Relaxed point defects in YRu2O6 (P-31m)

Each is one defect in a periodic cell, named by the atoms that it adds and removes. Nearby atoms may have rearranged, and its site needn't be the most stable one. Unless it was free, the lattice is the bulk crystal's, which may come from another functional.

One O vacancy (O47Ru16Y8), relaxed in r2SCAN:
71
Lattice="-2.5733 4.4571 -9.6967 -7.7199 13.3712 -9.6967 10.2932 0 19.3933" pbc="T T T"
O -6.069 10.519 -13.159
O -6.847 14.954 -11.07
Y -5.15 8.938 -9.655
O -6.069 10.626 -8.379
O -3.294 8.893 -8.337
O -3.5 11.805 -8.336
Ru -2.553 7.379 -7.274
Ru -2.601 10.396 -7.257
Ru -5.151 12.025 -7.263
Ru -5.124 14.721 -7.275
O -1.674 2.966 -6.277
O -1.682 5.959 -6.272
O -4.204 7.316 -6.204
O -1.829 8.868 -6.239
O -4.203 10.513 -6.174
O -4.354 13.374 -6.121
Y -2.502 13.336 -4.828
O -0.783 4.452 -3.479
O -0.938 7.336 -3.501
O -3.321 8.919 -3.481
O -0.943 10.51 -3.483
O -3.498 11.785 -3.466
O -3.496 14.933 -3.486
Ru -0.035 2.973 -2.407
Ru -0.029 5.934 -2.42
Ru -2.581 7.434 -2.433
Ru -2.594 10.406 -2.434
O 0.715 4.448 -1.363
O 0.891 7.308 -1.392
O -1.67 6.046 -1.348
O -1.878 8.92 -1.337
O -1.671 11.787 -1.345
O -1.678 14.94 -1.346
Y 2.555 4.411 0.037
Y -0.021 8.891 0.002
O 1.657 2.719 1.315
O -0.9 10.465 1.341
O -0.731 13.371 1.346
O 1.657 6.043 1.358
O 1.815 8.901 1.366
O 1.641 11.778 1.369
Ru 2.572 7.417 2.375
Ru 2.558 10.407 2.411
Ru 0.022 14.882 2.399
Ru -0.05 11.873 2.454
O 0.771 13.387 3.445
O 3.515 2.91 3.518
O 3.534 6.048 3.469
O 0.917 7.281 3.488
O 3.273 8.922 3.479
O 0.888 10.518 3.487
Y 2.554 4.485 4.836
Y 2.57 13.371 4.822
O 4.397 4.443 6.192
O 4.213 7.316 6.214
O 1.854 8.92 6.238
O 1.643 11.776 6.203
O 1.632 14.956 6.187
Ru 5.124 2.939 7.229
Ru 5.125 5.945 7.235
Ru 2.559 7.425 7.312
Ru 2.558 10.409 7.322
O 5.838 4.445 8.315
O 3.467 6.035 8.318
O 6.036 7.328 8.342
O 3.461 11.805 8.341
O 3.312 8.92 8.352
Y 7.555 4.476 9.608
O 6.792 2.902 11.032
O 6.784 6.017 11.032
Y 7.659 4.467 14.554
